Relaxed structures: C2/c SrAl4O7(110) on Fm-3m MgSe(100)

2 cells of SrAl4O7(110) on 6 of MgSe(100), with [1-12] along [01-3]; the film is strained by +4.5% and +0.0% in the plane and −1.6% along its normal. The learned potential PET-MAD placed the film on the substrate, for up to three pairs of terminations. DFT then relaxed up to 6 Å on each side of the interface, with the rest of the substrate held and the rest of the film rigid, and the same atoms of each slab alone.

The interface (48 Al, 42 Mg, 84 O, 42 Se and 12 Sr atoms), relaxed in r2SCAN+rVV10:
228
Lattice="3.8544 7.7089 0 -7.7089 7.7089 0 0 0 53.76" pbc="T T F"
Se -1.921 1.92 7.41
Se -5.775 5.774 7.41
Se -1.921 5.774 7.41
Se 1.933 5.774 7.41
Se -5.775 9.629 7.41
Se -1.921 9.629 7.41
Mg -3.849 3.851 7.624
Mg 0.005 3.851 7.624
Mg -7.704 7.705 7.624
Mg -3.849 7.705 7.624
Mg 0.005 7.705 7.624
Mg -3.849 11.559 7.624
Mg -1.926 1.928 10.147
Mg -5.781 5.783 10.147
Mg -1.926 5.783 10.147
Mg 1.928 5.783 10.147
Mg -5.781 9.637 10.147
Mg -1.926 9.637 10.147
Se -0.002 3.852 10.254
Se -3.856 7.706 10.254
Se -0.002 7.706 10.254
Se 3.853 7.706 10.254
Se -3.856 11.561 10.254
Se -0.002 11.561 10.254
Mg 0 0 12.942
Se -1.927 1.927 12.942
Mg -3.854 3.854 12.942
Mg 0 3.854 12.942
Se -5.782 5.782 12.942
Se -1.927 5.782 12.942
Se 1.927 5.782 12.942
Mg -3.854 7.709 12.942
Mg 0 7.709 12.942
Se -5.782 9.636 12.942
Se -1.927 9.636 12.942
Mg -3.854 11.563 12.942
Se 0 0 15.667
Mg -1.927 1.927 15.667
Se -3.854 3.854 15.667
Se 0 3.854 15.667
Mg -5.782 5.782 15.667
Mg -1.927 5.782 15.667
Mg 1.927 5.782 15.667
Se -3.854 7.709 15.667
Se 0 7.709 15.667
Mg -5.782 9.636 15.667
Mg -1.927 9.636 15.667
Se -3.854 11.563 15.667
Mg 0 0 18.393
Se -1.927 1.927 18.393
Mg -3.854 3.854 18.393
Mg 0 3.854 18.393
Se -5.782 5.782 18.393
Se -1.927 5.782 18.393
Se 1.927 5.782 18.393
Mg -3.854 7.709 18.393
Mg 0 7.709 18.393
Se -5.782 9.636 18.393
Se -1.927 9.636 18.393
Mg -3.854 11.563 18.393
Se 0.022 3.869 20.964
Mg -5.759 9.614 21.025
Se -3.86 3.867 21.107
Mg -1.988 5.819 21.105
Mg 1.977 5.751 21.132
Se 0.01 7.729 21.115
Mg -1.902 9.666 21.111
Mg 1.885 9.676 21.1
Se -3.868 7.745 21.245
Se -3.852 11.509 21.201
Mg -1.911 13.421 21.198
Se -3.84 15.388 21.169
Mg -0.102 3.942 23.45
Se -1.875 2.062 23.765
Se -1.795 5.963 23.787
Mg 3.652 7.582 23.838
Mg 0.257 7.762 23.78
Se -5.945 9.758 23.802
Se 1.868 5.679 23.906
Se -1.898 13.375 23.958
Mg -4.023 7.716 24.107
Se -1.951 9.614 24.137
Mg -3.924 11.562 24.412
Mg -3.441 4.109 24.548
O 0.483 7.957 25.88
Al -6.403 8.89 25.94
O -0.155 0.155 26.012
O -4.898 7.986 26.059
Al -1.045 8.786 26.172
O -4.09 11.681 26.332
O -2.743 4.242 26.353
Sr -0.697 5.643 26.739
Al 2.035 7.957 26.815
O -2.106 7.627 26.9
Sr -2.583 13.469 26.976
O -6.469 10.101 27.212
O -0.782 10.07 27.33
Al -3.752 7.878 27.393
Al -3.021 3.14 27.626
Al -4.83 10.862 27.642
O -1.698 1.846 27.705
O 1.77 6.602 27.899
O -3.697 9.522 28.134
O -4.4 6.567 28.304
Al -0.118 2.469 28.42
Al -2.058 10.186 28.592
O -0.474 4.149 28.721
O -2.354 11.875 28.829
O -5.271 11.668 29.126
O -3.298 3.851 29.205
Al 2.109 5.656 29.319
Al -3.709 5.521 29.489
O 0.409 1.504 29.756
O -2.074 6.206 29.948
O -1.464 9.219 29.881
O -3.957 13.964 29.907
Al -0.806 4.944 30.242
Al -2.728 12.688 30.306
O 0.808 5.744 30.606
Al -0.057 0.147 30.726
Al -1.983 7.821 30.745
O -4.951 5.605 30.801
Sr -5.256 10.084 31.178
Sr 0.526 10.084 31.178
O -3.594 8.053 31.429
O 2.188 8.053 31.429
O -1.364 3.991 31.58
O -3.291 11.7 31.58
Al -4.874 6.945 31.969
Al 0.908 6.945 31.969
O -6.482 7.678 31.957
O -0.701 7.678 31.957
O 0.787 2.783 33.163
Al -0.821 3.516 33.151
O -1.14 10.492 33.163
Al -2.749 11.225 33.151
O -4.331 6.47 33.54
O 1.45 6.47 33.54
O -2.102 2.408 33.692
O -4.029 10.117 33.692
Sr -2.367 8.087 33.942
Sr 3.414 8.087 33.942
O -0.725 4.802 34.401
Al -5.641 10.338 34.386
Al 0.141 10.338 34.386
O -2.653 12.511 34.401
Al -4.886 5.508 34.856
Al 0.896 5.508 34.856
O -3.626 4.245 35.178
O -5.553 11.953 35.178
O -6.16 8.977 35.322
O -0.378 8.977 35.322
Al -1.995 4.899 35.688
Al -3.922 12.608 35.688
O -2.348 6.585 35.954
O -4.275 14.294 35.954
O -5.244 6.312 36.359
O 0.538 6.312 36.359
Al -5.596 7.998 36.626
Al 0.185 7.998 36.626
O -1.431 3.92 36.991
O -3.359 11.629 36.991
O -3.965 8.652 37.135
O 1.816 8.652 37.135
Al -2.705 7.389 37.457
Al 3.076 7.389 37.457
Al -1.951 2.559 37.927
O -6.866 8.094 37.912
O -1.084 8.094 37.912
Al -3.878 10.268 37.927
Sr 0.557 4.811 38.371
Sr -1.371 12.519 38.371
O -5.49 10.489 38.621
O 0.292 10.489 38.621
O -3.26 6.427 38.773
O 2.521 6.427 38.773
O -0.67 2.405 39.15
O -2.597 10.114 39.15
Al -6.77 9.38 39.162
Al -0.988 9.38 39.162
Al -2.717 5.952 40.344
Al -4.645 13.661 40.344
O -1.109 5.218 40.356
O -3.036 12.927 40.356
O -6.228 8.905 40.733
O -0.446 8.905 40.733
O -3.998 4.844 40.885
O 1.784 4.844 40.885
Sr -2.336 2.814 41.135
Sr -4.263 10.523 41.135
Al 0.175 5.075 41.579
O -2.633 7.229 41.601
O 3.149 7.229 41.601
Al -1.752 12.784 41.579
Al -6.793 7.935 42.037
Al -1.011 7.935 42.037
O -5.528 6.686 42.364
O 0.253 6.686 42.364
O -0.343 3.736 42.549
O -2.27 11.445 42.549
Al -3.905 7.341 42.901
Al 1.876 7.341 42.901
O -4.256 9.037 43.13
O 1.526 9.037 43.13
O -7.16 8.749 43.526
O -1.378 8.749 43.526
Al 0.24 2.717 43.807
Al -1.688 10.426 43.807
O -3.355 6.344 44.197
O 2.427 6.344 44.197
O -5.885 11.09 44.435
O -0.104 11.09 44.435
Al -4.692 9.688 44.711
Al 1.09 9.688 44.711
O -1.071 2.754 45.108
O -2.998 10.463 45.108
Al -3.894 5.038 45.204
Al 1.888 5.038 45.204
Sr -7.121 7.413 45.619
Sr -1.339 7.413 45.619
O 0.252 5.248 45.828
O -1.675 12.957 45.828
O -5.229 8.654 45.923
O 0.552 8.654 45.923
Al -1.094 4.243 45.965
Al -3.021 11.951 45.965
O -2.551 4.982 46.354
O -4.478 12.691 46.354

The strained slab of C2/c SrAl4O7(110) alone (48 Al, 84 O and 12 Sr atoms), relaxed in r2SCAN+rVV10:
144
Lattice="3.8544 7.7089 0 -7.7089 7.7089 0 0 0 33.6" pbc="T T F"
O -5.054 7.929 6.606
O 0.728 7.93 6.606
O -2.357 4.226 7.034
Al -6.508 8.656 7.009
Al -0.727 8.656 7.009
O -4.283 11.934 7.034
O -2.077 7.657 7.126
O 3.705 7.657 7.126
Sr -0.507 5.505 7.353
Sr -2.432 13.213 7.353
Al -3.713 7.867 7.758
Al 2.068 7.867 7.757
O 1.181 2.439 7.855
O -0.747 10.149 7.855
Al -2.907 3.209 8.254
Al -4.834 10.918 8.254
O -1.714 1.813 8.534
O -3.641 9.521 8.535
O -4.245 6.56 8.768
O 1.537 6.56 8.768
Al -0.129 2.482 9.153
Al -2.056 10.191 9.153
O -0.434 4.159 9.431
O -2.361 11.868 9.431
O -3.338 3.866 9.827
O -5.265 11.575 9.827
Al -3.688 5.561 10.06
Al 2.093 5.561 10.06
O 0.461 1.459 10.405
O -1.466 9.168 10.405
O -2.062 6.218 10.588
O -3.989 13.926 10.588
Al -0.799 4.97 10.923
Al -2.726 12.679 10.923
Al -0.057 0.119 11.377
O -4.958 5.67 11.359
O 0.823 5.67 11.359
Al -1.985 7.828 11.377
Sr -5.256 10.088 11.822
Sr 0.526 10.088 11.822
O -3.593 8.057 12.073
O 2.189 8.057 12.073
O -1.364 3.996 12.224
O -3.291 11.704 12.224
Al -4.873 6.949 12.613
Al 0.908 6.949 12.613
O -6.482 7.683 12.601
O -0.7 7.683 12.601
O 0.788 2.787 13.807
Al -0.821 3.521 13.795
O -1.14 10.496 13.807
Al -2.748 11.23 13.795
O -4.331 6.474 14.184
O 1.451 6.475 14.184
O -2.101 2.413 14.336
O -4.028 10.122 14.336
Sr -2.367 8.092 14.586
Sr 3.415 8.092 14.586
O -0.725 4.807 15.045
Al -5.64 10.342 15.03
Al 0.142 10.342 15.03
O -2.652 12.515 15.045
Al -4.886 5.513 15.5
Al 0.896 5.513 15.5
O -3.625 4.249 15.822
O -5.553 11.958 15.822
O -6.16 8.982 15.966
O -0.378 8.982 15.966
Al -1.995 4.904 16.331
Al -3.922 12.613 16.331
O -2.347 6.589 16.598
O -4.274 14.298 16.598
O -5.244 6.316 17.003
O 0.538 6.316 17.003
Al -5.596 8.002 17.27
Al 0.186 8.002 17.27
O -1.431 3.924 17.635
O -3.358 11.633 17.635
O -3.965 8.656 17.779
O 1.817 8.656 17.779
Al -2.705 7.393 18.101
Al 3.077 7.393 18.101
Al -1.95 2.564 18.571
O -6.865 8.099 18.556
O -1.084 8.099 18.556
Al -3.878 10.273 18.571
Sr 0.557 4.815 19.015
Sr -1.37 12.524 19.015
O -5.489 10.493 19.265
O 0.293 10.493 19.265
O -3.26 6.431 19.416
O 2.522 6.431 19.416
O -0.669 2.41 19.793
Al -6.769 9.385 19.805
Al -0.988 9.385 19.805
O -2.596 10.119 19.793
O -1.108 5.223 21
Al -2.717 5.957 20.988
O -3.036 12.932 21
Al -4.644 13.666 20.988
O -6.227 8.91 21.377
O -0.445 8.91 21.377
O -3.997 4.848 21.529
O 1.784 4.848 21.529
Sr -2.336 2.819 21.779
Sr -4.263 10.527 21.779
Al 0.176 5.079 22.223
O -2.633 7.234 22.245
O 3.149 7.234 22.245
Al -1.751 12.788 22.223
Al -6.792 7.94 22.681
Al -1.01 7.94 22.681
O -5.528 6.691 23.007
O 0.254 6.691 23.007
O -0.343 3.741 23.193
O -2.27 11.45 23.193
Al -3.905 7.346 23.545
Al 1.877 7.346 23.545
O -4.255 9.042 23.774
O 1.526 9.042 23.774
O -7.16 8.754 24.17
O -1.378 8.754 24.17
Al 0.24 2.722 24.451
Al -1.687 10.431 24.451
O -3.354 6.348 24.84
O 2.428 6.348 24.84
O -5.885 11.094 25.078
O -0.103 11.094 25.078
Al -4.691 9.693 25.354
Al 1.09 9.693 25.354
O -1.07 2.759 25.752
Al -3.893 5.043 25.848
Al 1.889 5.043 25.848
O -2.997 10.468 25.752
Sr -7.12 7.418 26.262
Sr -1.339 7.418 26.262
O 0.252 5.253 26.472
O -1.675 12.962 26.472
Al -1.093 4.247 26.609
O -5.229 8.658 26.567
O 0.553 8.658 26.567
Al -3.02 11.956 26.609
O -2.55 4.987 26.998
O -4.478 12.696 26.998
